Relaxed structures from a DFT study of one Ag atom on free-standing monolayer 1H-MoS2 with O in place of both S atoms of one column

They can include metastable forms and reference structures, such as a clean host or a free molecule. Learned potentials proposed many of the starting structures, and made any amorphous part.

A slab (AgMo27O2S52, net moment 1 μB), relaxed in r2SCAN+rVV10:
82
Lattice="14.2758 8.2421 0 -14.2758 8.2421 0 0 0 17" pbc="T T F"
S -1.567 2.681 6.075
S 1.565 2.681 6.075
S -6.353 5.495 6.077
S -3.169 5.472 6.076
S -0.001 5.47 6.074
S 3.167 5.472 6.076
S 6.35 5.495 6.077
S 9.539 5.506 6.077
S -7.955 8.247 6.078
S -4.761 8.24 6.078
S -1.588 8.233 6.076
S 1.585 8.233 6.076
S 4.758 8.24 6.078
S 7.952 8.247 6.078
S -11.174 8.255 6.077
S 11.171 8.255 6.077
S -9.525 10.983 6.075
S -6.34 10.992 6.077
S -3.156 11.002 6.077
S -0.001 10.989 6.073
S 3.153 11.002 6.077
S 6.337 10.992 6.077
S 9.522 10.983 6.075
S 4.734 13.748 6.077
S -1.541 13.781 6.075
S 1.539 13.781 6.075
O -0.001 0.01 6.465
Mo -1.472 0.851 7.627
Mo 1.47 0.852 7.627
Mo -3.161 3.633 7.63
Mo -0.001 3.628 7.629
Mo 3.158 3.633 7.63
Mo 6.344 3.661 7.631
Mo -11.136 6.43 7.632
Mo -7.947 6.414 7.631
Mo -4.758 6.402 7.63
Mo -1.586 6.393 7.629
Mo 1.583 6.393 7.629
Mo 4.755 6.402 7.63
Mo 7.944 6.414 7.631
Mo 11.134 6.43 7.633
Mo -9.553 9.16 7.631
Mo -6.353 9.158 7.631
Mo -3.17 9.161 7.63
Mo -0.001 9.153 7.63
Mo 3.167 9.161 7.63
Mo 6.351 9.158 7.631
Mo 9.55 9.16 7.631
Mo -4.747 11.914 7.632
Mo -1.563 11.923 7.626
Mo 1.56 11.923 7.626
Mo 4.745 11.914 7.631
Mo 7.929 11.903 7.631
Mo -0.001 14.788 7.613
O -0.001 0.003 8.82
S -4.752 2.743 9.187
S -1.563 2.679 9.183
S 1.561 2.679 9.183
S 4.75 2.743 9.188
S -6.352 5.495 9.184
S -3.169 5.472 9.184
S -0.001 5.47 9.184
S 3.166 5.473 9.184
S 6.349 5.495 9.184
S 9.536 5.505 9.186
S -7.953 8.247 9.184
S -4.761 8.24 9.183
S -1.588 8.232 9.184
S 1.586 8.232 9.184
S 4.758 8.24 9.183
S 7.951 8.247 9.185
S -11.182 8.258 9.188
S 11.179 8.258 9.189
S -6.341 10.991 9.184
S -3.158 11.003 9.184
S -0.001 10.987 9.191
S 3.155 11.003 9.184
S 6.338 10.991 9.184
S 4.737 13.747 9.186
S -1.541 13.802 9.201
S 1.538 13.802 9.201
Ag -0.007 15.29 10.927

A slab (AgMo27O2S52, net moment 1 μB), relaxed in r2SCAN+rVV10:
82
Lattice="14.2758 8.2421 0 -14.2758 8.2421 0 0 0 17" pbc="T T F"
S -1.568 2.68 6.067
S 1.563 2.679 6.069
S 4.751 2.743 6.066
S -9.541 5.508 6.066
S -6.353 5.498 6.066
S -3.17 5.471 6.068
S -0.002 5.469 6.066
S 3.166 5.473 6.068
S 6.352 5.497 6.07
S 9.542 5.51 6.075
S -7.954 8.249 6.069
S -4.761 8.242 6.069
S -1.587 8.234 6.068
S 1.584 8.234 6.067
S 4.756 8.241 6.068
S 7.948 8.248 6.066
S -11.175 8.258 6.069
S 11.17 8.254 6.073
S -6.339 10.995 6.071
S -3.159 11.003 6.068
S -0.002 10.995 6.065
S 3.152 11.005 6.069
S 6.336 10.994 6.067
S 9.519 10.986 6.064
S -1.543 13.789 6.074
S 1.536 13.787 6.069
O 0.003 0.002 6.459
Mo 1.47 0.849 7.622
Mo -1.469 0.851 7.618
Mo -3.162 3.63 7.622
Mo -0.002 3.627 7.622
Mo 3.158 3.633 7.622
Mo -6.348 3.665 7.62
Mo 6.343 3.663 7.623
Mo -11.136 6.428 7.622
Mo -7.948 6.416 7.621
Mo -4.759 6.403 7.621
Mo -1.585 6.394 7.621
Mo 1.582 6.394 7.621
Mo 4.755 6.403 7.622
Mo 7.945 6.419 7.625
Mo 11.138 6.431 7.637
Mo -9.551 9.162 7.622
Mo -6.353 9.159 7.622
Mo -3.17 9.162 7.622
Mo -0.001 9.156 7.621
Mo 3.165 9.163 7.621
Mo 6.348 9.16 7.621
Mo 9.543 9.163 7.613
Mo -4.745 11.914 7.625
Mo -1.569 11.927 7.615
Mo 1.562 11.931 7.623
Mo 4.744 11.916 7.621
Mo 0.002 14.788 7.619
O 0 0.001 8.815
S -1.562 2.678 9.179
S 1.562 2.679 9.177
S 4.75 2.743 9.179
S -9.54 5.507 9.176
S -6.353 5.498 9.175
S -3.169 5.472 9.174
S -0.002 5.47 9.176
S 3.165 5.474 9.175
S 6.348 5.498 9.176
S 9.532 5.505 9.184
S -7.953 8.248 9.175
S -4.761 8.241 9.175
S -1.587 8.234 9.175
S 1.585 8.235 9.176
S 4.756 8.242 9.174
S -11.175 8.256 9.177
S 7.948 8.251 9.177
S 11.191 8.255 9.2
S -6.341 10.992 9.177
S -3.156 11.001 9.178
S -0.003 10.995 9.179
S 3.155 11.005 9.174
S 6.337 10.994 9.174
S 9.519 10.985 9.178
S -1.532 13.808 9.201
S 1.537 13.794 9.179
Ag 13.199 7.642 10.936

A slab (AgMo27O2S52, net moment 1 μB), relaxed in r2SCAN+rVV10:
82
Lattice="14.2758 8.2421 0 -14.2758 8.2421 0 0 0 17" pbc="T T F"
S -1.564 2.69 6.072
S 1.562 2.69 6.072
S -4.755 2.753 6.063
S 4.753 2.753 6.063
S -9.541 5.515 6.064
S -6.353 5.506 6.065
S -3.169 5.483 6.065
S -0.001 5.472 6.073
S 3.167 5.483 6.065
S 6.351 5.506 6.065
S 9.538 5.515 6.064
S -1.585 8.241 6.069
S 1.583 8.241 6.069
S -11.173 8.266 6.067
S -7.955 8.257 6.066
S -4.759 8.25 6.067
S 4.757 8.25 6.067
S 7.953 8.257 6.066
S 11.17 8.266 6.067
S -6.339 11.001 6.064
S -3.156 11.012 6.067
S -0.001 11.004 6.065
S 3.154 11.012 6.067
S 6.337 11.001 6.064
S -1.539 13.797 6.068
S 1.536 13.797 6.068
O -0.001 0.003 6.457
Mo -1.472 0.852 7.617
Mo 1.47 0.852 7.617
Mo -3.165 3.644 7.612
Mo -0.001 3.629 7.636
Mo 3.162 3.644 7.612
Mo -6.348 3.671 7.618
Mo 6.346 3.671 7.618
Mo -11.135 6.436 7.621
Mo -7.948 6.424 7.619
Mo -4.759 6.412 7.619
Mo -1.587 6.4 7.624
Mo 1.585 6.4 7.624
Mo 4.756 6.412 7.619
Mo 7.945 6.424 7.619
Mo 11.133 6.436 7.621
Mo -9.552 9.171 7.621
Mo -6.353 9.168 7.619
Mo -3.169 9.171 7.62
Mo -0.001 9.166 7.622
Mo 3.166 9.171 7.62
Mo 6.351 9.168 7.619
Mo 9.55 9.171 7.621
Mo -4.747 11.923 7.619
Mo -1.568 11.939 7.621
Mo 1.565 11.939 7.621
Mo 4.745 11.923 7.619
Mo -0.001 14.794 7.621
O -0.001 0.006 8.814
S -1.554 2.671 9.2
S 1.552 2.671 9.2
S -4.755 2.753 9.176
S 4.753 2.753 9.176
S -9.539 5.514 9.174
S -6.353 5.505 9.172
S -3.172 5.481 9.176
S -0.001 5.483 9.183
S 3.17 5.481 9.176
S 6.351 5.505 9.172
S 9.537 5.514 9.174
S -1.588 8.243 9.175
S 1.586 8.243 9.175
S -11.177 8.262 9.178
S -7.953 8.256 9.172
S -4.76 8.251 9.172
S 4.758 8.251 9.172
S 7.951 8.256 9.172
S 11.175 8.262 9.178
S -6.34 11.001 9.173
S -3.158 11.012 9.174
S -0.001 11.005 9.178
S 3.156 11.012 9.174
S 6.338 11.001 9.173
S -1.54 13.798 9.176
S 1.538 13.798 9.176
Ag -0.001 1.248 10.937

A slab (Mo27O2S52), relaxed in r2SCAN+rVV10:
81
Lattice="14.2758 8.2421 0 -14.2758 8.2421 0 0 0 17" pbc="T T F"
S -4.752 2.743 6.943
S -1.564 2.677 6.947
S 1.562 2.677 6.947
S 4.749 2.742 6.943
S -9.54 5.507 6.944
S -6.351 5.497 6.946
S -3.167 5.473 6.946
S -0.001 5.471 6.944
S 3.164 5.473 6.946
S 6.348 5.496 6.946
S 9.537 5.507 6.945
S -7.954 8.248 6.946
S -4.76 8.242 6.948
S -1.587 8.237 6.946
S 1.584 8.237 6.946
S 4.757 8.242 6.947
S 7.951 8.247 6.946
S -11.177 8.257 6.947
S 11.174 8.257 6.947
S -6.342 10.993 6.946
S -3.158 11.006 6.947
S -0.002 10.999 6.944
S 3.155 11.006 6.946
S 6.339 10.993 6.945
S -1.539 13.792 6.948
S 1.536 13.792 6.948
O -0.001 0 7.328
Mo -1.464 0.845 8.5
Mo 1.462 0.844 8.5
Mo -3.159 3.632 8.499
Mo -0.002 3.628 8.5
Mo 3.156 3.632 8.499
Mo -6.345 3.662 8.499
Mo 6.342 3.662 8.5
Mo -11.135 6.428 8.5
Mo -7.947 6.415 8.5
Mo -4.757 6.403 8.5
Mo -1.585 6.396 8.5
Mo 1.582 6.396 8.499
Mo 4.754 6.403 8.499
Mo 7.944 6.415 8.5
Mo 11.132 6.428 8.5
Mo -9.552 9.161 8.5
Mo -6.354 9.159 8.5
Mo -3.169 9.164 8.5
Mo -0.002 9.16 8.5
Mo 3.166 9.164 8.5
Mo 6.351 9.159 8.499
Mo 9.549 9.161 8.499
Mo -4.749 11.916 8.5
Mo -1.568 11.933 8.501
Mo 1.565 11.933 8.501
Mo 4.746 11.916 8.5
Mo -0.002 14.795 8.501
O -0.001 0 9.673
S -4.752 2.742 10.055
S -1.565 2.678 10.052
S 1.562 2.678 10.052
S 4.749 2.743 10.056
S -9.539 5.507 10.055
S -6.351 5.497 10.053
S -3.168 5.473 10.053
S -0.001 5.471 10.055
S 3.165 5.473 10.053
S 6.348 5.497 10.053
S 9.536 5.507 10.056
S -7.954 8.247 10.053
S -4.76 8.242 10.052
S -1.587 8.237 10.054
S 1.584 8.237 10.053
S 4.757 8.242 10.052
S 7.951 8.247 10.053
S -11.176 8.257 10.053
S 11.173 8.257 10.052
S -6.342 10.993 10.054
S -3.158 11.006 10.054
S -0.001 10.999 10.057
S 3.156 11.006 10.053
S 6.339 10.993 10.053
S -1.539 13.792 10.053
S 1.536 13.792 10.053
